Computed properties of Fe5IrSi2 (P-4m2)

This crystal was derived from Fe5CoSi2 (P-4m2; itself a constructed crystal) by replacing Co by Ir.

We optimised the atoms and lattice with plane-wave PBEsol in VASP, keeping the symmetry. For comparison we relaxed it with the machine-learned potential SevenNet-l3i5 and r2SCAN (VASP).

Computing times, on virtual CPUs of a shared AMD EPYC server
Method | k-points | One run
PBEsol (VASP) | 10×10×7 | not given
r2SCAN (VASP) | 10×10×7 | not given
SevenNet-l3i5 | n/a | under 1 s on 1 CPU
PBEsol+DMFT (w2dynamics) | 12×12×8 | 11 min on 16 CPUs
One run is the wall time to compute the 8-atom cell from scratch, at fixed geometry with those k-points, plus any analysis of its bands, orbitals and charges, which differs between methods. DMFT's k-points and times are for primitive cells, which can have fewer atoms, and one run covers its bands and all the iterations of its loop.

The anisotropy is the energy with the spins across an axis, as a mean over such directions, less that with them along it. Here that axis is the crystal's main axis of symmetry. It is the spin-orbit part alone, with no dipolar or shape energy, for a perfectly ordered crystal at 0 K, from the magnetic force theorem on a finer k-mesh than the one listed (in the first method, 16×16×12). In tests on 17 metals, PBEsol gave the measured sign for 16, but came within a factor of two for only 10. The spins were started parallel, and another order may lie lower.

{"space_group": "P-4m2 (No. 115)", "abc_angstrom": [3.989, 3.989, 5.653], "angles": [90, 90, 90], "sites": [["Si", "2g", 0.5, 0, 0.243], ["Fe", "1a", 0, 0, 0], ["Fe", "1b", 0.5, 0.5, 0], ["Fe", "1c", 0.5, 0.5, 0.5], ["Fe", "2g", 0, 0.5, 0.2304], ["Ir", "1d", 0, 0, 0.5]]}

Formation energy (eV/atom): PBEsol gives −0.396, SevenNet-l3i5 gives −0.427
Spin moment per atom (μB): PBEsol gives 1.17, r2SCAN gives 1.47
Volume per atom (Å³): PBEsol gives 11.24, SevenNet-l3i5 gives 11.36
Magnetocrystalline anisotropy (positive for an easy axis), in meV/atom: PBEsol gives −0.184

It has no band gap in PBEsol, and the states at the Fermi level are mainly Fe d. SOGGA11 in the program VASP disagrees on the formation energy, giving −0.273 eV/atom. Dynamical mean-field theory (PBEsol+DMFT in w2dynamics; U = 6.6 eV and J = 0.82 eV on Fe d) describes the paramagnet at 600 K. Such results depend on U and J. The paramagnet is a bad metal, in which d electrons of Fe scatter too strongly to form quasiparticles, so it has no mass enhancement. It has unscreened d moments of up to 2.4 μB.

At 0 K, SevenNet-l3i5 finds no imaginary vibration in a supercell of 64 atoms.